Relaxed structures: I-42d CuAlSe2(101) on Cmc21 Rb2Se3(110)

3 cells of CuAlSe2(101) on 2 of Rb2Se3(110), with [11-1] along [1-10]; the film is strained by +3.4% and −1.5% in the plane and −1.0% along its normal. The learned potential PET-MAD placed the film on the substrate, for up to three pairs of terminations. DFT then relaxed up to 6 Å on each side of the interface, with the rest of the substrate held and the rest of the film rigid, and the same atoms of each slab alone.

The interface (30 Al, 30 Cu, 32 Rb and 108 Se atoms), relaxed in r2SCAN+rVV10:
200
Lattice="6.6706 0 0 0 15.7608 0 0 0 64" pbc="T T F"
Se 2.038 0.954 7.122
Se 2.038 8.834 7.122
Rb 5.361 0.151 7.277
Rb 5.361 8.032 7.277
Se 0.811 2.461 8.473
Se 0.811 10.342 8.473
Rb 1.753 6.047 9.226
Rb 1.753 13.927 9.226
Se 5.128 5.167 9.295
Se 5.128 13.047 9.295
Se 0.154 1.2 10.384
Rb 3.538 2.198 10.405
Se 0.154 9.08 10.384
Rb 3.538 10.079 10.405
Se 4.53 6.537 11.162
Se 4.53 14.417 11.162
Se 2.99 5.165 12.385
Se 2.99 13.045 12.385
Rb 6.354 3.94 12.507
Rb 6.354 11.821 12.507
Rb 1.05 0 13.492
Rb 1.05 7.88 13.492
Se 4.414 1.224 13.614
Se 4.414 9.105 13.614
Se 2.891 2.616 14.821
Se 2.891 10.496 14.821
Rb 3.892 6.161 15.544
Rb 3.892 14.041 15.544
Se 0.61 5.165 15.683
Se 0.61 13.045 15.683
Se 2.225 1.224 16.647
Se 2.225 9.105 16.647
Rb 5.613 2.221 16.786
Rb 5.613 10.101 16.786
Se 6.615 6.556 17.509
Se 6.615 14.436 17.509
Se 5.091 5.165 18.716
Se 5.091 13.045 18.716
Rb 1.785 3.94 18.838
Rb 1.785 11.821 18.838
Rb 3.151 0 19.823
Rb 3.151 7.88 19.823
Se 6.515 1.224 19.945
Se 6.515 9.105 19.945
Se 4.992 2.616 21.152
Se 4.992 10.496 21.152
Rb 5.993 6.161 21.875
Rb 5.993 14.041 21.875
Se 2.711 5.165 22.014
Se 2.711 13.045 22.014
Se 4.327 1.224 22.978
Se 4.327 9.105 22.978
Rb 1.044 2.221 23.117
Rb 1.044 10.101 23.117
Se 2.045 6.556 23.84
Se 2.045 14.436 23.84
Se 0.522 5.165 25.047
Se 0.522 13.045 25.047
Rb 3.886 3.94 25.169
Rb 3.886 11.821 25.169
Rb 5.252 0 26.154
Rb 5.252 7.88 26.154
Se 1.946 1.224 26.276
Se 1.946 9.105 26.276
Se 0.397 2.589 27.507
Se 0.459 10.506 27.504
Se 4.742 5.096 28.175
Rb 1.407 6.134 28.17
Rb 1.36 14.09 28.262
Se 4.708 12.908 28.378
Se 6.427 8.992 29.219
Se 6.37 1.207 29.338
Rb 3.132 9.872 29.564
Rb 3.035 2.191 29.731
Se 4.231 6.662 29.889
Se 4.202 14.265 30.226
Rb 6.185 4.302 31.138
Rb 6.433 11.614 31.238
Se 2.827 5.428 31.363
Se 3.177 12.693 31.786
Se 4.295 8.715 33.146
Se 6.34 14.269 33.152
Se 1.87 3.23 33.431
Al 4.183 13.611 33.808
Al 2.31 8.425 34.278
Se 0.898 10.306 34.287
Se 2.989 15.619 34.332
Se 5.323 5.005 34.377
Al 0.07 3.185 34.886
Al 3.091 4.505 34.976
Al 5.31 9.839 34.976
Al 0.828 14.996 35.026
Se 1.907 6.561 35.645
Se 4.204 11.915 35.578
Se 6.174 1.153 35.831
Cu 1.944 11.378 36.223
Cu 3.83 0.809 36.333
Cu 6.261 6.175 36.272
Se 2.998 3.017 36.905
Se 5.249 8.292 36.854
Se 0.832 13.451 36.89
Cu 0.692 2.471 37.416
Cu 2.977 7.722 37.48
Cu 5.227 12.958 37.501
Se 6.325 4.585 38.119
Se 1.89 9.818 38.105
Se 4.109 15.027 38.155
Al 4.086 4.048 38.754
Al 6.31 9.302 38.754
Al 1.863 14.555 38.754
Se 0.765 0.866 39.346
Se 2.988 6.12 39.346
Se 5.212 11.373 39.346
Al 5.181 0.391 39.977
Al 0.733 5.645 39.977
Al 2.957 10.899 39.977
Se 4.099 2.472 40.575
Se 6.322 7.726 40.575
Se 1.875 12.979 40.575
Cu 1.827 1.974 41.216
Cu 4.05 7.228 41.216
Cu 6.274 12.482 41.216
Se 0.752 4.079 41.804
Se 2.976 9.332 41.804
Se 5.199 14.586 41.804
Cu 5.164 3.551 42.461
Cu 0.717 8.804 42.461
Cu 2.941 14.058 42.461
Se 1.842 0.387 43.046
Se 4.065 5.641 43.046
Se 6.289 10.894 43.046
Al 1.818 5.12 43.679
Al 4.042 10.373 43.679
Al 6.265 15.627 43.679
Se 5.167 1.938 44.271
Se 0.72 7.191 44.271
Se 2.944 12.445 44.271
Al 2.912 1.463 44.902
Al 5.136 6.717 44.902
Al 0.689 11.97 44.902
Se 1.831 3.544 45.5
Se 4.054 8.797 45.5
Se 6.278 14.051 45.5
Cu 6.229 3.046 46.142
Cu 1.782 8.3 46.142
Cu 4.005 13.553 46.142
Se 5.155 5.151 46.729
Se 0.708 10.404 46.729
Se 2.931 15.658 46.729
Cu 2.896 4.623 47.386
Cu 5.119 9.876 47.386
Cu 0.672 15.13 47.386
Se 6.244 1.459 47.971
Se 1.797 6.712 47.971
Se 4.021 11.966 47.971
Al 3.997 0.938 48.604
Al 6.221 6.191 48.604
Al 1.774 11.445 48.604
Se 2.899 3.01 49.196
Se 5.122 8.263 49.196
Se 0.675 13.517 49.196
Al 0.644 2.535 49.828
Al 2.868 7.789 49.828
Al 5.091 13.042 49.828
Se 6.233 4.615 50.425
Se 1.786 9.869 50.425
Se 4.009 15.123 50.425
Cu 3.961 4.118 51.067
Cu 6.184 9.372 51.067
Cu 1.737 14.625 51.067
Se 0.663 0.969 51.654
Se 2.887 6.222 51.654
Se 5.11 11.476 51.654
Cu 5.085 0.425 52.332
Cu 0.638 5.679 52.332
Cu 2.861 10.932 52.332
Se 3.995 2.516 52.875
Se 6.218 7.77 52.875
Se 1.771 13.024 52.875
Al 1.765 1.982 53.53
Al 3.988 7.236 53.53
Al 6.212 12.489 53.53
Se 0.608 4.04 54.104
Se 2.832 9.293 54.104
Se 5.056 14.547 54.104
Al 5.03 3.501 54.837
Al 0.583 8.754 54.837
Al 2.806 14.008 54.837
Se 1.574 0.327 55.281
Se 3.798 5.581 55.281
Se 6.021 10.835 55.281
Cu 5.793 0.494 55.557
Cu 1.346 5.748 55.557
Cu 3.569 11.002 55.557
Cu 3.414 1.327 56.116
Cu 5.637 6.58 56.116
Cu 1.19 11.834 56.116
Se 5.255 2.348 56.879
Se 0.808 7.601 56.879
Se 3.031 12.855 56.879

The strained slab of I-42d CuAlSe2(101) alone (30 Al, 30 Cu and 60 Se atoms), relaxed in r2SCAN+rVV10:
120
Lattice="6.6706 0 0 0 15.7608 0 0 0 38.4" pbc="T T F"
Se 1.943 3.458 7.372
Se 4.166 8.712 7.373
Se 6.39 13.966 7.372
Se 5.263 5.091 8.412
Se 0.816 10.346 8.413
Se 3.039 15.6 8.412
Al 0.032 3.253 8.62
Al 2.255 8.507 8.621
Al 4.478 13.76 8.619
Al 3.078 4.509 9.128
Al 5.303 9.763 9.129
Al 0.855 15.016 9.128
Se 6.298 1.286 9.836
Se 1.851 6.539 9.836
Se 4.076 11.794 9.836
Cu 3.978 0.841 10.39
Cu 6.202 6.094 10.39
Cu 1.756 11.348 10.39
Se 3.026 3 11.026
Se 5.25 8.253 11.026
Se 0.803 13.507 11.026
Cu 0.737 2.476 11.598
Cu 2.96 7.731 11.598
Cu 5.184 12.984 11.599
Se 6.324 4.563 12.267
Se 1.877 9.817 12.267
Se 4.101 15.071 12.267
Al 4.079 4.055 12.896
Al 6.302 9.309 12.896
Al 1.855 14.562 12.896
Se 0.757 0.873 13.488
Se 2.981 6.127 13.488
Se 5.204 11.38 13.488
Al 5.173 0.399 14.119
Al 0.726 5.652 14.119
Al 2.95 10.906 14.119
Se 4.091 2.479 14.717
Se 6.315 7.733 14.717
Se 1.868 12.986 14.717
Cu 1.819 1.982 15.358
Cu 4.043 7.236 15.358
Cu 6.266 12.489 15.358
Se 0.745 4.086 15.946
Se 2.969 9.34 15.946
Se 5.192 14.593 15.946
Cu 5.157 3.558 16.603
Cu 0.71 8.812 16.603
Cu 2.933 14.066 16.603
Se 1.834 0.394 17.188
Se 4.058 5.648 17.188
Se 6.281 10.902 17.188
Al 1.811 5.127 17.821
Al 4.034 10.381 17.821
Al 6.258 15.634 17.821
Se 5.16 1.945 18.413
Se 0.713 7.199 18.413
Se 2.936 12.452 18.413
Al 2.905 1.471 19.044
Al 5.128 6.724 19.044
Al 0.681 11.978 19.044
Se 1.823 3.551 19.642
Se 4.047 8.805 19.642
Se 6.27 14.058 19.642
Cu 6.221 3.054 20.284
Cu 1.774 8.307 20.284
Cu 3.998 13.561 20.284
Se 5.147 5.158 20.871
Se 0.701 10.412 20.871
Se 2.924 15.665 20.871
Cu 2.889 4.63 21.529
Cu 5.112 9.884 21.529
Cu 0.665 15.137 21.529
Se 6.237 1.466 22.113
Se 1.79 6.72 22.113
Se 4.013 11.973 22.113
Al 3.99 0.945 22.746
Al 6.213 6.199 22.746
Al 1.766 11.453 22.746
Se 2.892 3.017 23.338
Se 5.115 8.271 23.338
Se 0.668 13.524 23.338
Al 0.637 2.542 23.97
Al 2.86 7.796 23.97
Al 5.084 13.05 23.97
Se 6.226 4.623 24.567
Se 1.778 9.877 24.567
Se 4.002 15.13 24.567
Cu 3.953 4.125 25.209
Cu 6.177 9.379 25.209
Cu 1.73 14.633 25.209
Se 0.656 0.976 25.796
Se 2.879 6.23 25.796
Se 5.103 11.483 25.796
Cu 5.077 0.432 26.474
Cu 0.63 5.686 26.474
Cu 2.854 10.94 26.474
Se 3.987 2.524 27.017
Se 6.211 7.777 27.017
Se 1.764 13.031 27.017
Al 1.757 1.989 27.672
Al 3.981 7.243 27.672
Al 6.204 12.497 27.672
Se 0.601 4.047 28.246
Se 2.825 9.3 28.246
Se 5.048 14.554 28.246
Al 5.022 3.508 28.978
Al 0.576 8.762 28.978
Al 2.799 14.015 28.978
Se 1.567 0.335 29.422
Se 3.79 5.588 29.422
Se 6.014 10.842 29.422
Cu 5.785 0.502 29.699
Cu 1.338 5.755 29.699
Cu 3.562 11.009 29.699
Cu 3.406 1.334 30.258
Cu 5.63 6.588 30.258
Cu 1.183 11.841 30.258
Se 5.247 2.355 31.021
Se 0.8 7.609 31.021
Se 3.024 12.862 31.021

The interface (30 Al, 30 Cu, 32 Rb and 108 Se atoms), relaxed in r2SCAN+rVV10:
200
Lattice="6.6706 0 0 0 15.7608 0 0 0 64" pbc="T T F"
Se 2.038 0.954 7.098
Se 2.038 8.834 7.098
Rb 5.361 0.151 7.253
Rb 5.361 8.032 7.253
Se 0.811 2.461 8.449
Se 0.811 10.342 8.449
Rb 1.753 6.047 9.202
Rb 1.753 13.927 9.202
Se 5.128 5.167 9.271
Se 5.128 13.047 9.271
Se 0.154 1.2 10.36
Rb 3.538 2.198 10.38
Se 0.154 9.08 10.36
Rb 3.538 10.079 10.38
Se 4.53 6.537 11.138
Se 4.53 14.417 11.138
Se 2.99 5.165 12.361
Se 2.99 13.045 12.361
Rb 6.354 3.94 12.482
Rb 6.354 11.821 12.482
Rb 1.05 0 13.468
Rb 1.05 7.88 13.468
Se 4.414 1.224 13.59
Se 4.414 9.105 13.59
Se 2.891 2.616 14.797
Se 2.891 10.496 14.797
Rb 3.892 6.161 15.52
Rb 3.892 14.041 15.52
Se 0.61 5.165 15.659
Se 0.61 13.045 15.659
Se 2.225 1.224 16.623
Se 2.225 9.105 16.623
Rb 5.613 2.221 16.762
Rb 5.613 10.101 16.762
Se 6.615 6.556 17.485
Se 6.615 14.436 17.485
Se 5.091 5.165 18.692
Se 5.091 13.045 18.692
Rb 1.785 3.94 18.814
Rb 1.785 11.821 18.814
Rb 3.151 0 19.799
Rb 3.151 7.88 19.799
Se 6.515 1.224 19.921
Se 6.515 9.105 19.921
Se 4.992 2.616 21.128
Se 4.992 10.496 21.128
Rb 5.993 6.161 21.851
Rb 5.993 14.041 21.851
Se 2.711 5.165 21.99
Se 2.711 13.045 21.99
Se 4.327 1.224 22.954
Se 4.327 9.105 22.954
Rb 1.044 2.221 23.093
Rb 1.044 10.101 23.093
Se 2.045 6.556 23.816
Se 2.045 14.436 23.816
Se 0.522 5.165 25.023
Se 0.522 13.045 25.023
Rb 3.886 3.94 25.145
Rb 3.886 11.821 25.145
Rb 5.252 0 26.13
Rb 5.252 7.88 26.13
Se 1.946 1.224 26.252
Se 1.946 9.105 26.252
Se 0.417 10.499 27.443
Se 0.428 2.61 27.491
Rb 1.411 6.161 28.152
Se 4.822 12.894 28.228
Rb 1.423 14.053 28.242
Se 4.771 5.143 28.272
Se 6.429 9.017 29.205
Se 6.416 1.248 29.341
Rb 3.116 9.974 29.428
Rb 3.063 2.129 29.636
Se 4.256 6.769 29.911
Se 4.282 14.119 30.174
Se 2.776 5.398 31.278
Rb 6.212 11.54 31.333
Rb 5.981 4.227 31.404
Se 2.664 12.841 31.377
Cu 3.356 11.325 33.054
Se 4.097 9.12 33.279
Cu 1.91 5.794 33.413
Se 6.302 14.13 33.443
Se 1.847 3.37 33.509
Cu 5.691 0.422 34.061
Cu 6.018 9.385 34.598
Cu 3.592 4.324 34.721
Se 0.902 7.503 34.736
Cu 1.504 14.672 34.736
Se 3.025 12.813 34.945
Se 5.212 2.434 34.967
Al 3.155 8.249 35.271
Al 5.319 13.342 35.436
Al 0.867 2.824 35.532
Se 4.224 6.135 36.017
Se 6.407 11.223 36.044
Se 1.934 0.726 36.15
Al 4.2 1.152 36.744
Al 6.522 6.471 36.662
Al 1.992 11.661 36.739
Se 0.878 4.402 37.346
Se 3.071 9.594 37.287
Se 5.296 14.853 37.332
Cu 3.191 4.906 37.859
Cu 5.351 10.114 37.915
Cu 0.891 15.337 37.974
Se 4.191 2.752 38.534
Se 6.415 8.005 38.534
Se 1.968 13.259 38.534
Cu 6.45 3.28 39.192
Cu 2.003 8.534 39.192
Cu 4.227 13.787 39.192
Se 0.879 1.19 39.776
Se 3.102 6.444 39.776
Se 5.326 11.697 39.776
Al 3.126 1.711 40.409
Al 5.349 6.965 40.409
Al 0.902 12.218 40.409
Se 6.447 4.893 41.001
Se 2 10.147 41.001
Se 4.224 15.4 41.001
Al 6.479 0.114 41.633
Al 2.032 5.367 41.633
Al 4.255 10.621 41.633
Se 3.114 3.287 42.23
Se 5.337 8.541 42.23
Se 0.89 13.794 42.23
Cu 5.386 3.784 42.872
Cu 0.939 9.038 42.872
Cu 3.162 14.292 42.872
Se 6.46 1.68 43.459
Se 2.013 6.934 43.459
Se 4.236 12.187 43.459
Cu 2.048 2.208 44.117
Cu 4.272 7.462 44.117
Cu 6.495 12.715 44.117
Se 3.147 0.118 44.702
Se 5.37 5.372 44.702
Se 0.923 10.626 44.702
Al 5.394 0.639 45.334
Al 0.947 5.893 45.334
Al 3.171 11.146 45.334
Se 2.045 3.821 45.926
Se 4.269 9.075 45.926
Se 6.492 14.328 45.926
Al 4.3 4.296 46.558
Al 6.523 9.549 46.558
Al 2.076 14.803 46.558
Se 5.382 2.215 47.156
Se 0.934 7.469 47.156
Se 3.158 12.722 47.156
Cu 0.983 2.713 47.797
Cu 3.207 7.966 47.797
Cu 5.43 13.22 47.797
Se 2.057 0.608 48.385
Se 4.281 5.862 48.385
Se 6.504 11.116 48.385
Cu 4.316 1.136 49.042
Cu 6.54 6.39 49.042
Cu 2.093 11.643 49.042
Se 0.968 4.3 49.627
Se 3.192 9.554 49.627
Se 5.415 14.807 49.627
Al 3.215 4.821 50.26
Al 5.439 10.075 50.26
Al 0.992 15.328 50.26
Se 4.313 2.749 50.852
Se 6.537 8.003 50.852
Se 2.09 13.257 50.852
Al 6.568 3.224 51.483
Al 2.121 8.477 51.483
Al 4.344 13.731 51.483
Se 0.994 1.158 52.059
Se 3.217 6.412 52.059
Se 5.441 11.666 52.059
Cu 3.255 1.604 52.808
Cu 5.479 6.858 52.808
Cu 1.031 12.112 52.808
Se 6.625 4.778 53.301
Se 2.178 10.031 53.301
Se 4.402 15.285 53.301
Cu 6.65 0.25 54.064
Cu 2.203 5.503 54.064
Cu 4.426 10.757 54.064
Se 3.274 3.331 54.478
Se 5.497 8.585 54.478
Se 1.05 13.838 54.478
Al 5.566 3.735 55.217
Al 1.119 8.989 55.217
Al 3.343 14.242 55.217
Al 2.147 1.626 55.645
Al 4.371 6.88 55.645
Al 6.594 12.133 55.645
Se 6.513 1.678 55.983
Se 2.066 6.932 55.983
Se 4.289 12.186 55.983
Se 3.277 0.084 56.918
Se 5.501 5.337 56.918
Se 1.054 10.591 56.918

The strained slab of I-42d CuAlSe2(101) alone (30 Al, 30 Cu and 60 Se atoms), relaxed in r2SCAN+rVV10:
120
Lattice="6.6706 0 0 0 15.7608 0 0 0 38.4" pbc="T T F"
Se 1.86 3.525 7.401
Se 4.083 8.778 7.401
Se 6.307 14.032 7.402
Cu 5.787 0.337 8.117
Cu 1.339 5.591 8.117
Cu 3.563 10.845 8.117
Cu 3.597 4.3 8.741
Cu 5.821 9.554 8.742
Cu 1.374 14.807 8.741
Se 5.26 2.386 8.97
Se 0.813 7.64 8.971
Se 3.037 12.894 8.97
Al 0.92 2.875 9.459
Al 3.144 8.129 9.459
Al 5.367 13.383 9.46
Se 1.975 0.775 10.181
Se 4.198 6.028 10.181
Se 6.422 11.282 10.181
Al 4.263 1.172 10.794
Al 6.487 6.426 10.794
Al 2.04 11.68 10.794
Se 0.873 4.347 11.397
Se 3.096 9.601 11.397
Se 5.32 14.854 11.397
Cu 3.149 4.85 12.014
Cu 5.373 10.103 12.014
Cu 0.926 15.357 12.014
Se 4.212 2.744 12.619
Se 6.436 7.998 12.619
Se 1.989 13.252 12.619
Cu 6.471 3.272 13.276
Cu 2.024 8.526 13.276
Cu 4.248 13.78 13.276
Se 0.899 1.183 13.861
Se 3.123 6.436 13.861
Se 5.346 11.69 13.861
Al 3.147 1.704 14.494
Al 5.37 6.957 14.494
Al 0.923 12.211 14.494
Se 6.468 4.886 15.086
Se 2.021 10.139 15.086
Se 4.245 15.393 15.086
Al 6.499 0.106 15.717
Al 2.052 5.36 15.717
Al 4.276 10.614 15.717
Se 3.134 3.28 16.315
Se 5.358 8.533 16.315
Se 0.91 13.787 16.315
Cu 5.406 3.777 16.956
Cu 0.959 9.031 16.956
Cu 3.183 14.284 16.956
Se 6.48 1.673 17.544
Se 2.033 6.926 17.544
Se 4.257 12.18 17.544
Cu 2.069 2.201 18.201
Cu 4.292 7.454 18.201
Cu 6.516 12.708 18.201
Se 3.168 0.111 18.786
Se 5.391 5.365 18.786
Se 0.944 10.618 18.786
Al 5.415 0.632 19.419
Al 0.968 5.885 19.419
Al 3.191 11.139 19.419
Se 2.066 3.814 20.011
Se 4.289 9.067 20.011
Se 6.513 14.321 20.011
Al 4.32 4.288 20.643
Al 6.544 9.542 20.643
Al 2.097 14.796 20.643
Se 5.402 2.208 21.24
Se 0.955 7.461 21.24
Se 3.179 12.715 21.24
Cu 1.004 2.705 21.882
Cu 3.227 7.959 21.882
Cu 5.451 13.212 21.882
Se 2.078 0.601 22.469
Se 4.301 5.854 22.469
Se 6.525 11.108 22.469
Cu 4.337 1.129 23.127
Cu 6.56 6.382 23.127
Cu 2.113 11.636 23.127
Se 0.989 4.293 23.712
Se 3.212 9.546 23.712
Se 5.436 14.8 23.712
Al 3.236 4.814 24.344
Al 5.459 10.067 24.344
Al 1.012 15.321 24.344
Se 4.334 2.742 24.936
Se 6.557 7.996 24.936
Se 2.11 13.249 24.936
Al 6.588 3.216 25.568
Al 2.142 8.47 25.568
Al 4.365 13.724 25.568
Se 1.014 1.151 26.144
Se 3.238 6.405 26.144
Se 5.461 11.658 26.144
Cu 3.276 1.597 26.892
Cu 5.499 6.85 26.892
Cu 1.052 12.104 26.892
Se 6.646 4.77 27.386
Se 2.199 10.024 27.386
Se 4.422 15.278 27.386
Cu 0 0.242 28.148
Cu 2.224 5.496 28.148
Cu 4.447 10.749 28.148
Se 3.294 3.324 28.563
Se 5.518 8.577 28.563
Se 1.071 13.831 28.563
Al 5.587 3.728 29.302
Al 1.14 8.981 29.302
Al 3.363 14.235 29.302
Al 2.168 1.619 29.729
Al 4.391 6.872 29.729
Al 6.615 12.126 29.729
Se 6.533 1.671 30.068
Se 2.086 6.924 30.068
Se 4.31 12.178 30.068
Se 3.298 0.076 31.003
Se 5.521 5.33 31.003
Se 1.074 10.583 31.003
